Relaxed point defects in MgCa3S4 (Cmmm)

Each is one defect in a periodic cell, named by the atoms that it adds and removes. Nearby atoms may have rearranged, and its site needn't be the most stable one. Unless it was free, the lattice is the bulk crystal's, which may come from another functional.

One interstitial Mg atom (Ca36Mg13S48, charge +2), relaxed in r2SCAN:
97
Lattice="11.1704 -7.8917 0 -11.1704 -7.8917 0 0 -7.8917 -11.8393" pbc="T T T"
Ca 0.045 -19.728 -11.826
S 2.875 -19.729 -11.835
Mg -5.585 -11.837 -11.831
S -2.955 -19.73 -11.745
S 0.057 -21.825 -9.862
S 5.597 -17.879 -9.867
Ca 2.826 -17.757 -9.866
S -5.571 -17.702 -9.889
S 0.057 -17.633 -9.867
Ca -2.604 -17.49 -9.868
Ca 8.567 -14.077 -9.863
S 0.011 -13.916 -9.869
Ca -8.345 -13.81 -9.865
Ca -2.789 -13.766 -9.865
Ca 2.789 -13.824 -9.863
S -5.573 -13.687 -9.864
Mg 6.712 -11.837 -9.871
Ca -2.789 -9.908 -9.866
Ca 2.789 -9.851 -9.868
S 0.011 -9.759 -9.863
S 5.599 -13.864 -9.846
S 8.205 -11.836 -7.985
Ca 0.044 -19.73 -7.905
Ca 5.59 -15.858 -7.861
S 2.731 -15.779 -7.888
Ca -5.583 -15.72 -7.87
S -2.708 -15.729 -7.86
Mg 0.043 -15.747 -7.855
S -8.295 -11.837 -7.897
Mg -5.584 -11.837 -7.901
S -2.867 -11.837 -7.874
Ca -0.021 -11.839 -7.882
S 2.874 -11.836 -7.873
S -2.707 -7.948 -7.858
Mg 0.044 -7.917 -7.878
S 2.731 -7.899 -7.889
Mg 5.296 -11.855 -7.302
Ca 2.776 -17.764 -5.921
Ca -2.797 -17.729 -5.925
S -0.021 -17.654 -5.945
S -0.017 -13.914 -5.903
Ca -2.801 -13.788 -5.888
Ca 2.74 -13.839 -5.892
S -5.599 -13.695 -5.921
S -5.594 -9.988 -5.916
Ca -2.796 -9.889 -5.887
S 5.564 -9.928 -5.852
S -0.012 -9.761 -5.906
Ca 2.744 -9.835 -5.891
S -0.023 -6.019 -5.944
Ca -2.796 -5.946 -5.924
Ca 2.771 -5.913 -5.922
S 5.564 -13.759 -5.844
Mg -5.595 -11.844 -4.064
S 2.865 -11.836 -3.95
S 8.286 -11.837 -3.995
Ca -0.004 -3.948 -3.968
S -2.739 -15.783 -3.946
Mg -0.026 -15.783 -3.946
S 2.687 -15.783 -3.947
S -8.305 -11.839 -3.943
S -2.885 -11.838 -3.897
Ca -0.004 -11.835 -3.925
Ca -5.609 -7.891 -3.947
S -2.737 -7.892 -3.946
Mg -0.027 -7.892 -3.946
S 2.689 -7.892 -3.947
Ca 5.56 -7.891 -3.946
Mg 5.575 -11.831 -3.83
Ca -2.797 -13.836 -1.967
Ca 2.776 -13.802 -1.972
S 5.572 -9.98 -1.972
S -5.607 -9.916 -2.048
Ca 2.772 -9.87 -1.971
Ca 8.369 -9.887 -2.004
Ca -8.432 -9.834 -2.002
Ca -2.796 -9.837 -1.967
S -0.013 -6.022 -1.987
Ca -2.797 -5.894 -2.006
Ca 2.742 -5.949 -2.003
S 5.564 -5.854 -2.041
S -5.594 -5.795 -1.977
S -0.018 -1.869 -1.99
S -0.021 -13.912 -1.948
S -0.022 -9.764 -1.948
Mg -5.888 -11.82 -0.595
Ca 5.588 -7.955 -0.023
Mg -11.128 -7.927 -0.038
S -8.439 -7.895 -0.005
Mg 0.043 -7.865 -0.016
S 2.731 -7.884 -0.003
S 8.463 -7.945 -0.032
Ca -5.581 -7.815 -0.032
S -2.706 -7.834 -0.034
S -2.868 -3.945 -0.019
Ca -0.022 -3.944 -0.01
S 2.869 -3.947 -0.021

One Ca vacancy (Ca35Mg12S48, charge -2), relaxed in r2SCAN:
95
Lattice="11.1704 -7.8917 0 -11.1704 -7.8917 0 0 -7.8917 -11.8393" pbc="T T T"
Ca 2.797 -17.757 -9.86
S 5.585 -17.828 -9.871
Ca -2.832 -17.728 -9.902
Ca -8.338 -13.838 -9.902
Ca -2.832 -13.838 -9.903
Ca 2.796 -13.809 -9.86
Ca 8.374 -13.809 -9.86
S 5.585 -13.738 -9.871
Ca -2.796 -9.866 -9.86
Ca 2.832 -9.836 -9.902
S -0.008 -21.793 -9.843
S -5.585 -17.994 -9.77
S 0.008 -17.665 -9.844
S 0.008 -13.901 -9.843
S -5.585 -13.571 -9.77
S -0.008 -9.773 -9.844
Ca -5.586 -15.783 -7.99
Ca -0.001 -19.729 -7.886
S -2.719 -15.783 -7.892
Mg -0.005 -15.783 -7.909
S 2.716 -15.783 -7.888
Ca 5.584 -15.783 -7.891
S -8.331 -11.836 -7.89
Mg -5.586 -11.838 -7.909
S -2.841 -11.836 -7.89
Ca -0.001 -11.837 -7.886
S 2.839 -11.838 -7.89
Mg 5.584 -11.835 -7.909
S 8.33 -11.838 -7.89
S -2.718 -7.891 -7.888
Mg 0.004 -7.891 -7.909
S 2.717 -7.891 -7.893
S 0 -17.629 -5.92
S 0 -13.937 -5.92
Ca -8.374 -13.805 -5.924
Ca -2.796 -13.805 -5.924
Ca 2.796 -13.805 -5.916
Ca 8.375 -13.804 -5.916
S -5.585 -13.704 -5.899
S 5.585 -13.704 -5.941
S -5.585 -9.97 -5.941
S 5.585 -9.97 -5.899
Ca -8.374 -9.869 -5.916
Ca -2.796 -9.87 -5.916
Ca 2.796 -9.87 -5.924
Ca 8.375 -9.87 -5.924
S 0 -9.738 -5.92
S 0 -6.045 -5.92
S -2.718 -15.783 -3.952
Ca -0.001 -11.837 -3.954
S 2.716 -7.891 -3.952
Ca -0.001 -3.946 -3.954
Mg 0.004 -15.783 -3.931
S 2.717 -15.783 -3.947
S -8.331 -11.838 -3.95
Mg -5.586 -11.836 -3.931
S -2.841 -11.838 -3.95
S 2.839 -11.836 -3.95
Mg 5.584 -11.839 -3.931
S 8.33 -11.836 -3.95
S -2.719 -7.891 -3.947
Mg -0.005 -7.891 -3.931
Ca 5.584 -7.891 -3.948
Ca -5.586 -7.891 -3.85
S -5.585 -10.103 -2.07
S -5.585 -5.68 -2.069
S -0.008 -13.901 -1.996
Ca -2.796 -13.809 -1.98
Ca 2.796 -9.865 -1.98
S 5.585 -9.937 -1.969
Ca 8.374 -9.866 -1.98
S 0.008 -9.773 -1.996
S 0.008 -6.01 -1.996
Ca 2.796 -5.917 -1.98
S 5.585 -5.846 -1.969
S -0.008 -1.881 -1.996
Ca 2.832 -13.838 -1.938
Ca -8.338 -9.836 -1.937
Ca -2.832 -9.837 -1.937
Ca -2.832 -5.946 -1.938
S -2.857 -11.847 0
Ca -0.001 -11.837 0
S 2.856 -11.827 -0.001
Mg -5.587 -11.745 0
Mg -11.154 -7.891 0
S -8.637 -7.891 0
S -2.534 -7.891 0
Mg -0.017 -7.891 0
S 2.695 -7.891 0
Ca 5.585 -7.891 0
S 8.475 -7.891 0
Mg -5.586 -4.037 -0.001
S 2.856 -3.955 0
S -2.857 -3.935 0
Ca -0.001 -3.945 0
